Relaxed structures from a DFT study of interstitial C at the Σ5 (210)[001] symmetric tilt grain boundary in CsCl-type RuAl

They can include metastable forms and reference structures, such as a clean host or a free molecule. Learned potentials proposed many of the starting structures, and made any amorphous part.

A slab (102 Al, 1 C and 102 Ru atoms, net moment 0.7 μB), relaxed in r2SCAN with the first 36 atoms held:
205
Lattice="8.9491 0 0 0 13.3405 0 0 0 34.93" pbc="T T F"
Al 1.495 3.651 14.6
Al 4.478 3.651 14.6
Al 7.461 3.651 14.6
Ru 0.003 8.196 14.879
Ru 2.986 8.196 14.879
Ru 5.969 8.196 14.879
Ru 0.003 1.522 14.97
Ru 2.986 1.522 14.97
Ru 5.969 1.522 14.97
Al 1.495 12.817 15.51
Al 4.478 12.817 15.51
Al 7.461 12.817 15.51
Ru 1.495 6.225 15.707
Ru 4.478 6.225 15.707
Ru 7.461 6.225 15.707
Ru 0.003 10.901 16.637
Ru 2.986 10.901 16.637
Ru 5.969 10.901 16.637
Al 1.495 8.833 16.731
Al 4.478 8.833 16.731
Al 7.461 8.833 16.731
Al 1.495 2.046 16.805
Al 4.478 2.046 16.805
Al 7.461 2.046 16.805
Ru 0.003 4.036 16.999
Ru 2.986 4.036 16.999
Ru 5.969 4.036 16.999
Al 1.495 5.83 18.106
Al 4.478 5.83 18.106
Al 7.461 5.83 18.106
Al 1.495 12.474 18.094
Al 4.478 12.474 18.094
Al 7.461 12.474 18.094
Ru 0.003 7.904 18.471
Ru 2.986 7.904 18.471
Ru 5.969 7.904 18.471
Al 1.495 0.699 6.54
Al 4.478 0.699 6.54
Al 7.461 0.699 6.54
Al 1.495 7.336 6.501
Al 4.478 7.336 6.501
Al 7.461 7.336 6.501
Ru 0.003 5.449 7.019
Ru 2.986 5.449 7.019
Ru 5.969 5.449 7.019
Ru 0.003 12.149 7.021
Ru 2.986 12.149 7.021
Ru 5.969 12.149 7.021
Al 1.495 3.527 7.737
Al 4.478 3.527 7.737
Al 7.461 3.527 7.737
Al 1.495 10.203 7.706
Al 4.478 10.204 7.706
Al 7.461 10.203 7.706
Ru 0.003 1.567 8.327
Ru 2.986 1.567 8.327
Ru 5.969 1.567 8.327
Ru 0.003 8.225 8.272
Ru 2.986 8.225 8.272
Ru 5.969 8.225 8.272
Al 1.495 6.177 9.001
Al 4.478 6.178 9.002
Al 7.461 6.177 9.001
Al 1.495 12.86 9.025
Al 4.478 12.86 9.025
Al 7.461 12.86 9.025
Ru 0.003 4.186 9.703
Ru 2.986 4.186 9.703
Ru 5.969 4.186 9.703
Ru 0.003 10.868 9.674
Ru 2.986 10.868 9.674
Ru 5.969 10.868 9.674
Al 1.495 8.878 10.322
Al 4.478 8.878 10.322
Al 7.461 8.878 10.322
Al 1.495 2.233 10.421
Al 4.478 2.233 10.421
Al 7.461 2.233 10.421
Ru 0.004 0.225 11
Ru 2.986 0.225 11
Ru 5.97 0.225 11
Ru 0.004 6.862 10.974
Ru 2.987 6.862 10.974
Ru 5.97 6.862 10.974
Al 1.495 4.878 11.65
Al 4.478 4.878 11.65
Al 7.461 4.878 11.65
Al 1.495 11.549 11.64
Al 4.478 11.549 11.64
Al 7.461 11.549 11.64
Ru 0.004 9.561 12.336
Ru 2.986 9.561 12.336
Ru 5.97 9.561 12.336
Ru 0.004 2.964 12.468
Ru 2.987 2.963 12.469
Ru 5.97 2.963 12.469
Al 1.495 7.555 12.891
Al 4.478 7.555 12.891
Al 7.461 7.555 12.891
Al 1.495 0.893 12.957
Al 4.478 0.892 12.957
Al 7.461 0.893 12.957
Ru 0.003 12.207 13.644
Ru 2.986 12.207 13.644
Ru 5.969 12.207 13.644
Ru 0.003 5.592 13.73
Ru 2.986 5.592 13.729
Ru 5.97 5.592 13.729
Al 1.495 10.282 14.362
Al 4.478 10.282 14.361
Al 7.461 10.282 14.362
Ru 0.003 1.188 18.533
Ru 2.986 1.187 18.533
Ru 5.97 1.187 18.533
Al 1.495 3.241 19.197
Al 4.478 3.241 19.197
Al 7.461 3.241 19.197
Al 1.492 9.861 19.256
Al 4.478 9.859 19.262
Al 7.464 9.861 19.256
Ru 0.004 5.193 19.943
Ru 2.987 5.193 19.946
Ru 5.97 5.192 19.945
Ru 0.003 11.812 19.916
Ru 2.986 11.812 19.918
Ru 5.97 11.812 19.918
Al 1.493 0.504 20.575
Al 4.478 0.504 20.575
Al 7.463 0.504 20.574
Al 1.49 7.209 20.564
Al 4.479 7.212 20.564
Al 7.466 7.209 20.564
Ru 0.004 2.507 21.187
Ru 2.986 2.506 21.188
Ru 5.97 2.506 21.188
Ru 0.004 9.166 21.239
Ru 2.979 9.165 21.232
Ru 5.977 9.166 21.231
Al 1.486 4.489 21.913
Al 4.478 4.488 21.915
Al 7.47 4.489 21.913
Al 1.491 11.142 21.945
Al 4.478 11.141 21.943
Al 7.466 11.142 21.945
Ru 0.004 6.517 22.586
Ru 2.979 6.517 22.575
Ru 5.978 6.517 22.575
Ru 0.004 13.142 22.561
Ru 2.984 13.147 22.56
Ru 5.972 13.146 22.56
Al 1.482 1.828 23.177
Al 4.478 1.827 23.174
Al 7.474 1.828 23.177
Al 4.479 8.499 23.208
Al 1.482 8.488 23.256
Al 7.475 8.488 23.256
Ru 0.004 3.83 23.901
Ru 2.972 3.82 23.877
Ru 5.984 3.82 23.877
Ru 2.983 10.451 23.934
Ru 5.974 10.452 23.934
Ru 0.004 10.447 23.957
Al 1.48 5.838 24.524
Al 4.479 5.825 24.477
Al 7.477 5.839 24.525
Al 1.489 12.461 24.563
Al 4.479 12.47 24.555
Al 7.468 12.461 24.562
Ru 0.004 1.115 25.175
Ru 2.971 1.12 25.155
Ru 5.986 1.12 25.155
Ru 3.024 7.803 25.349
Ru 5.934 7.804 25.349
Ru 0.005 7.779 25.482
Al 4.479 3.026 25.779
Al 1.461 3.078 25.846
Al 7.496 3.078 25.846
Al 1.491 9.873 25.939
Al 4.479 9.897 25.899
Al 7.466 9.873 25.939
Ru 3.026 5.065 26.436
Ru 5.932 5.065 26.436
Ru 0.004 5.19 26.584
Ru 2.984 11.915 26.64
Ru 5.976 11.915 26.639
Ru 0.005 11.923 26.677
Al 4.48 0.553 27.14
Al 1.504 0.579 27.187
Al 7.454 0.579 27.187
Ru 1.872 7.041 27.44
Ru 7.085 7.039 27.441
Ru 4.478 7.079 27.355
C 0.004 7.141 27.543
Ru 3.027 2.55 27.821
Ru 5.931 2.551 27.821
Ru 0.004 2.53 27.877
Ru 0.006 9.135 27.932
Ru 3.058 9.179 27.889
Ru 5.901 9.178 27.889
Al 1.542 4.418 28.395
Al 7.417 4.418 28.397
Al 4.479 4.519 28.398
Al 1.515 11.06 28.423
Al 7.444 11.059 28.423
Al 4.48 11.157 28.436

A slab (102 Al, 1 C and 102 Ru atoms, net moment 1.5 μB), relaxed in r2SCAN with the first 36 atoms held:
205
Lattice="8.9491 0 0 0 13.3405 0 0 0 34.93" pbc="T T F"
Al 1.495 3.651 14.6
Al 4.478 3.651 14.6
Al 7.461 3.651 14.6
Ru 0.003 8.196 14.879
Ru 2.986 8.196 14.879
Ru 5.969 8.196 14.879
Ru 0.003 1.522 14.97
Ru 2.986 1.522 14.97
Ru 5.969 1.522 14.97
Al 1.495 12.817 15.51
Al 4.478 12.817 15.51
Al 7.461 12.817 15.51
Ru 1.495 6.225 15.707
Ru 4.478 6.225 15.707
Ru 7.461 6.225 15.707
Ru 0.003 10.901 16.637
Ru 2.986 10.901 16.637
Ru 5.969 10.901 16.637
Al 1.495 8.833 16.731
Al 4.478 8.833 16.731
Al 7.461 8.833 16.731
Al 1.495 2.046 16.805
Al 4.478 2.046 16.805
Al 7.461 2.046 16.805
Ru 0.003 4.036 16.999
Ru 2.986 4.036 16.999
Ru 5.969 4.036 16.999
Al 1.495 5.83 18.106
Al 4.478 5.83 18.106
Al 7.461 5.83 18.106
Al 1.495 12.474 18.094
Al 4.478 12.474 18.094
Al 7.461 12.474 18.094
Ru 0.003 7.904 18.471
Ru 2.986 7.904 18.471
Ru 5.969 7.904 18.471
Al 1.495 0.699 6.54
Al 4.478 0.699 6.54
Al 7.461 0.699 6.54
Al 1.495 7.336 6.501
Al 4.478 7.336 6.501
Al 7.461 7.336 6.501
Ru 0.003 5.449 7.019
Ru 2.986 5.449 7.019
Ru 5.969 5.449 7.019
Ru 0.003 12.149 7.021
Ru 2.986 12.149 7.021
Ru 5.969 12.149 7.021
Al 1.495 3.527 7.738
Al 4.478 3.527 7.738
Al 7.461 3.527 7.738
Al 1.495 10.203 7.706
Al 4.478 10.203 7.706
Al 7.461 10.203 7.706
Ru 0.003 1.567 8.327
Ru 2.986 1.567 8.327
Ru 5.969 1.567 8.327
Ru 0.003 8.224 8.272
Ru 2.986 8.224 8.272
Ru 5.969 8.224 8.272
Al 1.495 6.177 9.002
Al 4.478 6.177 9.002
Al 7.461 6.177 9.002
Al 1.495 12.86 9.025
Al 4.478 12.86 9.025
Al 7.461 12.86 9.025
Ru 0.003 4.186 9.704
Ru 2.986 4.186 9.704
Ru 5.969 4.186 9.704
Ru 0.003 10.868 9.674
Ru 2.986 10.868 9.674
Ru 5.969 10.868 9.674
Al 1.495 8.878 10.322
Al 4.478 8.878 10.322
Al 7.461 8.878 10.322
Al 1.495 2.233 10.421
Al 4.478 2.233 10.421
Al 7.461 2.233 10.421
Ru 0.003 0.225 11
Ru 2.986 0.225 11
Ru 5.97 0.225 11
Ru 0.004 6.862 10.974
Ru 2.987 6.862 10.974
Ru 5.97 6.862 10.974
Al 4.478 4.878 11.65
Al 1.495 11.549 11.64
Al 4.478 11.549 11.64
Al 7.461 11.549 11.64
Al 1.495 4.878 11.65
Al 7.461 4.878 11.65
Ru 0.004 9.561 12.336
Ru 2.986 9.561 12.336
Ru 5.97 9.561 12.336
Ru 0.004 2.963 12.469
Ru 2.987 2.963 12.469
Ru 5.97 2.963 12.469
Al 1.495 7.555 12.891
Al 4.478 7.555 12.891
Al 7.461 7.555 12.891
Al 1.495 0.892 12.957
Al 4.478 0.892 12.957
Al 7.461 0.892 12.957
Ru 0.003 12.207 13.645
Ru 2.986 12.207 13.645
Ru 5.969 12.207 13.645
Ru 0.003 5.592 13.73
Ru 2.987 5.592 13.73
Ru 5.97 5.592 13.73
Al 1.495 10.282 14.361
Al 4.478 10.282 14.361
Al 7.461 10.282 14.361
Ru 0.003 1.185 18.533
Ru 2.986 1.185 18.533
Ru 5.969 1.186 18.534
Al 1.495 3.237 19.197
Al 4.478 3.236 19.199
Al 7.461 3.236 19.199
Al 1.495 9.863 19.256
Al 4.478 9.864 19.254
Al 7.461 9.864 19.254
Ru 0.005 5.189 19.941
Ru 2.985 5.189 19.941
Ru 5.97 5.188 19.941
Ru 0.003 11.815 19.921
Ru 2.987 11.814 19.921
Ru 5.97 11.814 19.919
Al 1.495 0.501 20.58
Al 4.477 0.502 20.58
Al 7.462 0.502 20.58
Al 1.495 7.212 20.559
Al 4.478 7.211 20.558
Al 7.461 7.211 20.558
Ru 0.006 2.502 21.19
Ru 2.984 2.502 21.19
Ru 5.97 2.502 21.193
Ru 0.002 9.169 21.23
Ru 2.989 9.169 21.23
Ru 5.97 9.169 21.231
Al 1.495 4.487 21.915
Al 4.472 4.488 21.906
Al 7.467 4.488 21.906
Al 1.495 11.144 21.948
Al 4.479 11.145 21.948
Al 7.461 11.145 21.948
Ru 0.004 6.521 22.568
Ru 2.986 6.521 22.568
Ru 5.97 6.517 22.565
Ru 0.004 13.146 22.571
Ru 2.986 13.146 22.571
Ru 5.97 13.146 22.569
Al 1.495 1.818 23.198
Al 4.472 1.815 23.194
Al 7.468 1.815 23.194
Al 1.495 8.497 23.228
Al 4.482 8.495 23.234
Al 7.458 8.495 23.234
Ru 0.001 3.815 23.877
Ru 2.989 3.815 23.877
Ru 5.969 3.82 23.859
Ru 0.003 10.451 23.942
Ru 2.988 10.45 23.942
Ru 5.97 10.458 23.946
Al 1.495 5.824 24.496
Al 4.478 5.83 24.491
Al 7.461 5.831 24.491
Al 1.496 12.471 24.573
Al 4.471 12.473 24.573
Al 7.469 12.473 24.574
Ru 0.009 1.135 25.221
Ru 2.982 1.135 25.22
Ru 5.97 1.113 25.186
Ru 0.009 7.784 25.372
Ru 2.982 7.784 25.372
Ru 5.97 7.786 25.378
Al 1.496 3.085 25.822
Al 4.52 3.082 25.803
Al 7.42 3.082 25.803
Al 1.496 9.857 25.919
Al 4.482 9.852 25.923
Al 7.459 9.853 25.923
Ru 2.995 5.101 26.461
Ru 5.97 5.139 26.457
Ru 8.945 5.101 26.462
Ru 2.992 11.883 26.65
Ru 0.001 11.883 26.65
Ru 5.971 11.903 26.664
Al 1.496 0.492 27.209
Al 4.478 0.559 27.206
Al 7.463 0.559 27.206
Ru 4.446 7.083 27.343
Ru 7.494 7.083 27.343
Ru 1.496 7.089 27.358
Ru 5.97 2.544 27.877
Ru 0.033 2.551 27.936
Ru 2.958 2.55 27.936
Ru 0.016 9.124 27.893
Ru 2.977 9.124 27.893
Ru 5.971 9.102 27.887
Al 1.496 4.602 28.343
Al 4.513 4.515 28.367
Al 7.427 4.515 28.367
Al 4.479 11.045 28.426
Al 7.463 11.044 28.426
Al 1.496 11.061 28.429
C 1.495 1.997 28.91

A slab (102 Al and 102 Ru atoms, net moment 1.7 μB), relaxed in r2SCAN with the first 36 atoms held:
204
Lattice="8.9491 0 0 0 13.3405 0 0 0 34.93" pbc="T T F"
Al 1.495 3.651 14.6
Al 4.478 3.651 14.6
Al 7.461 3.651 14.6
Ru 0.003 8.196 14.879
Ru 2.986 8.196 14.879
Ru 5.969 8.196 14.879
Ru 0.003 1.522 14.97
Ru 2.986 1.522 14.97
Ru 5.969 1.522 14.97
Al 1.495 12.817 15.51
Al 4.478 12.817 15.51
Al 7.461 12.817 15.51
Ru 1.495 6.225 15.707
Ru 4.478 6.225 15.707
Ru 7.461 6.225 15.707
Ru 0.003 10.901 16.637
Ru 2.986 10.901 16.637
Ru 5.969 10.901 16.637
Al 1.495 8.833 16.731
Al 4.478 8.833 16.731
Al 7.461 8.833 16.731
Al 1.495 2.046 16.805
Al 4.478 2.046 16.805
Al 7.461 2.046 16.805
Ru 0.003 4.036 16.999
Ru 2.986 4.036 16.999
Ru 5.969 4.036 16.999
Al 1.495 5.83 18.106
Al 4.478 5.83 18.106
Al 7.461 5.83 18.106
Al 1.495 12.474 18.094
Al 4.478 12.474 18.094
Al 7.461 12.474 18.094
Ru 0.003 7.904 18.471
Ru 2.986 7.904 18.471
Ru 5.969 7.904 18.471
Al 1.494 0.699 6.54
Al 4.478 0.699 6.54
Al 7.461 0.699 6.54
Al 1.495 7.336 6.501
Al 4.478 7.336 6.501
Al 7.461 7.336 6.501
Ru 0.003 5.449 7.019
Ru 2.986 5.449 7.019
Ru 5.969 5.449 7.019
Ru 0.003 12.149 7.021
Ru 2.986 12.149 7.021
Ru 5.969 12.149 7.021
Al 1.495 3.527 7.737
Al 4.478 3.527 7.737
Al 7.461 3.527 7.737
Al 1.495 10.203 7.707
Al 4.478 10.203 7.707
Al 7.461 10.203 7.707
Ru 0.003 1.567 8.327
Ru 2.986 1.567 8.327
Ru 5.969 1.567 8.327
Ru 0.003 8.224 8.272
Ru 2.986 8.224 8.272
Ru 5.969 8.224 8.272
Al 1.495 6.177 9.002
Al 4.478 6.177 9.002
Al 7.461 6.177 9.002
Al 1.495 12.86 9.025
Al 4.478 12.86 9.025
Al 7.461 12.86 9.025
Ru 0.003 4.186 9.704
Ru 2.986 4.186 9.704
Ru 5.969 4.186 9.704
Ru 0.003 10.868 9.675
Ru 2.986 10.868 9.675
Ru 5.969 10.868 9.675
Al 1.495 8.878 10.322
Al 4.478 8.878 10.322
Al 7.461 8.878 10.322
Al 1.495 2.233 10.421
Al 4.478 2.233 10.421
Al 7.461 2.233 10.421
Ru 0.004 0.225 11
Ru 2.986 0.225 11
Ru 5.97 0.225 11
Ru 0.004 6.862 10.974
Ru 2.987 6.862 10.974
Ru 5.97 6.862 10.974
Al 1.495 4.878 11.65
Al 4.478 4.878 11.65
Al 7.461 4.878 11.65
Al 1.495 11.549 11.64
Al 4.478 11.549 11.64
Al 7.461 11.549 11.64
Ru 0.004 9.561 12.336
Ru 2.986 9.561 12.336
Ru 5.97 9.561 12.336
Ru 0.004 2.963 12.469
Ru 2.987 2.963 12.469
Ru 5.97 2.963 12.469
Al 1.495 7.555 12.891
Al 4.478 7.555 12.891
Al 7.461 7.555 12.891
Al 1.495 0.892 12.957
Al 4.478 0.892 12.957
Al 7.461 0.892 12.957
Ru 0.003 12.207 13.645
Ru 2.986 12.207 13.645
Ru 5.969 12.207 13.645
Ru 0.004 5.592 13.73
Ru 2.986 5.592 13.73
Ru 5.97 5.592 13.73
Al 1.495 10.282 14.361
Al 4.478 10.282 14.361
Al 7.461 10.282 14.361
Ru 0.003 1.187 18.533
Ru 2.986 1.187 18.533
Ru 5.969 1.187 18.533
Al 1.495 3.24 19.197
Al 4.478 3.24 19.198
Al 7.461 3.24 19.197
Al 1.494 9.864 19.253
Al 4.478 9.863 19.255
Al 7.462 9.863 19.254
Ru 0.004 5.19 19.943
Ru 2.987 5.191 19.944
Ru 5.97 5.191 19.944
Ru 0.004 11.814 19.918
Ru 2.987 11.814 19.919
Ru 5.97 11.814 19.919
Al 1.495 0.504 20.577
Al 4.478 0.504 20.577
Al 7.461 0.504 20.577
Al 1.495 7.21 20.562
Al 4.478 7.21 20.563
Al 7.461 7.21 20.562
Ru 0.003 2.506 21.188
Ru 2.986 2.506 21.189
Ru 5.969 2.505 21.189
Ru 0.004 9.168 21.23
Ru 2.984 9.169 21.229
Ru 5.972 9.169 21.229
Al 1.494 4.487 21.914
Al 4.478 4.488 21.914
Al 7.462 4.488 21.914
Al 1.494 11.145 21.946
Al 4.478 11.144 21.946
Al 7.462 11.145 21.946
Ru 0.004 6.516 22.574
Ru 2.985 6.516 22.575
Ru 5.971 6.516 22.576
Ru 0.003 13.147 22.566
Ru 2.987 13.147 22.566
Ru 5.969 13.147 22.566
Al 1.493 1.827 23.181
Al 4.478 1.827 23.182
Al 7.463 1.827 23.181
Al 1.491 8.495 23.233
Al 4.478 8.498 23.219
Al 7.466 8.495 23.231
Ru 0.004 3.822 23.887
Ru 2.984 3.82 23.885
Ru 5.971 3.82 23.885
Ru 0.004 10.454 23.944
Ru 2.986 10.453 23.941
Ru 5.97 10.452 23.941
Al 1.491 5.831 24.511
Al 4.478 5.827 24.502
Al 7.466 5.831 24.51
Al 1.495 12.463 24.568
Al 4.479 12.466 24.57
Al 7.462 12.463 24.568
Ru 0.005 1.118 25.172
Ru 2.983 1.12 25.17
Ru 5.974 1.121 25.169
Ru 0.003 7.791 25.381
Ru 2.998 7.797 25.363
Ru 5.961 7.797 25.361
Al 1.486 3.072 25.835
Al 4.477 3.06 25.827
Al 7.473 3.071 25.834
Al 1.497 9.861 25.924
Al 4.479 9.878 25.921
Al 7.461 9.863 25.924
Ru 0.003 5.137 26.5
Ru 2.992 5.105 26.473
Ru 5.965 5.1 26.471
Ru 0.005 11.903 26.664
Ru 2.984 11.91 26.662
Ru 5.975 11.91 26.661
Al 1.493 0.569 27.184
Al 4.479 0.567 27.177
Al 7.465 0.569 27.184
Ru 1.553 7.084 27.334
Ru 4.486 7.078 27.325
Ru 7.397 7.083 27.333
Ru 2.988 2.544 27.849
Ru 5.97 2.545 27.847
Ru 0.004 2.546 27.859
Ru 0.003 9.088 27.877
Ru 3.006 9.131 27.888
Ru 5.954 9.135 27.889
Al 1.503 4.476 28.381
Al 4.479 4.474 28.375
Al 7.455 4.476 28.381
Al 1.49 11.034 28.425
Al 7.469 11.038 28.426
Al 4.479 11.072 28.432
